Relaxed point defects in Mg2Au5 (C2/c)

Each is one defect in a periodic cell, named by the atoms that it adds and removes. Nearby atoms may have rearranged, and its site needn't be the most stable one. Unless it was free, the lattice is the bulk crystal's, which may come from another functional.

One Mg vacancy (Au40Mg15), relaxed in r2SCAN:
55
Lattice="-6.5746 7.4291 -0.0389 6.1252 2.4764 7.5337 6.5746 12.3818 0.0389" pbc="T T T"
Au -1.798 6.447 0.301
Au 4.799 9.012 0.339
Au -1.766 11.433 0.301
Mg 0.978 5.885 0.741
Mg 0.999 10.846 0.738
Au 0.756 0.925 0.763
Mg 1.007 15.802 0.779
Au 3.686 6.534 1.402
Au -2.909 9.01 1.355
Au 3.679 11.527 1.382
Au 3.7 16.383 1.414
Au -0.116 3.473 1.903
Au -0.149 8.353 1.869
Au 6.469 10.802 1.921
Au -0.112 13.31 1.866
Au 2.67 4.068 2.395
Au 2.635 8.97 2.392
Au 2.673 13.966 2.404
Au 2.685 18.925 2.433
Mg 5.361 13.368 2.808
Mg -1.265 5.9 3.001
Mg 5.333 8.397 3
Mg -1.25 10.85 2.979
Au 1.477 6.443 3.42
Au 1.559 11.415 3.394
Au 8.13 13.942 3.496
Au 1.529 16.39 3.452
Au 4.612 5.92 4.117
Au -1.982 8.436 4.117
Au 4.627 10.927 4.082
Au 4.606 15.794 4.115
Mg 0.793 8.95 4.519
Mg 0.776 13.922 4.526
Mg 7.358 11.471 4.563
Mg 7.381 16.396 4.605
Au 3.48 8.333 5.114
Au 3.461 13.282 5.131
Au 3.439 18.213 5.162
Au 3.509 3.459 5.268
Au -0.318 11.448 5.562
Au 6.226 13.915 5.627
Au 6.217 8.977 5.665
Au 6.202 18.929 5.68
Au 2.464 10.8 6.117
Au 2.395 5.895 6.164
Au 9.038 13.325 6.19
Au 2.417 15.714 6.165
Mg 5.047 6.302 6.833
Mg 5.105 11.423 6.774
Mg 5.108 16.41 6.782
Mg 11.698 14.107 6.907
Au 1.358 8.378 7.2
Au 7.884 10.853 7.221
Au 1.261 13.29 7.185
Au 7.926 15.816 7.262

One Au vacancy (Au39Mg16), relaxed in r2SCAN:
55
Lattice="-6.5746 7.4291 -0.0389 6.1252 2.4764 7.5337 6.5746 12.3818 0.0389" pbc="T T T"
Au -1.734 6.485 0.313
Au -1.73 11.433 0.3
Au 4.773 8.949 0.36
Au 4.801 13.884 0.355
Mg -5.569 8.365 0.737
Mg 1.077 10.832 0.715
Mg 1.023 5.893 0.762
Mg 1.017 15.788 0.754
Au -2.88 9.012 1.337
Au 3.692 6.497 1.399
Au 3.677 11.482 1.435
Au 3.679 16.438 1.381
Au -0.121 3.395 1.857
Au -0.098 8.362 1.86
Au 6.452 10.851 1.907
Au -0.094 13.318 1.852
Au 2.648 4.05 2.395
Au 2.658 8.995 2.38
Au 2.669 13.953 2.408
Au 2.659 18.913 2.404
Mg -1.243 5.903 2.989
Mg 5.335 8.374 3.023
Mg -1.254 10.843 2.974
Mg 5.375 13.339 3.054
Au 1.507 6.47 3.439
Au 1.491 11.399 3.43
Au 1.51 16.378 3.422
Au 8.185 13.919 3.545
Au 4.601 5.931 4.098
Au -2.043 8.38 4.066
Au 4.631 10.869 4.132
Au 4.604 15.813 4.091
Mg 0.75 8.95 4.526
Mg 0.792 13.899 4.514
Mg 7.39 11.483 4.57
Mg 7.353 16.39 4.559
Au 3.427 3.332 5.149
Au 3.444 8.349 5.137
Au 3.48 13.288 5.146
Au 3.441 18.301 5.162
Au -0.37 11.435 5.62
Au 6.25 8.952 5.66
Au 6.337 13.917 5.689
Au 6.201 18.891 5.676
Au 2.425 5.858 6.128
Au 2.435 10.815 6.135
Au 2.459 15.764 6.119
Mg 5.105 6.482 6.765
Mg 5.151 11.45 6.771
Mg 11.552 13.88 6.786
Mg 5.122 16.388 6.756
Au 1.287 8.385 7.191
Au 7.938 10.877 7.187
Au 1.309 13.324 7.18
Au 7.956 15.755 7.211
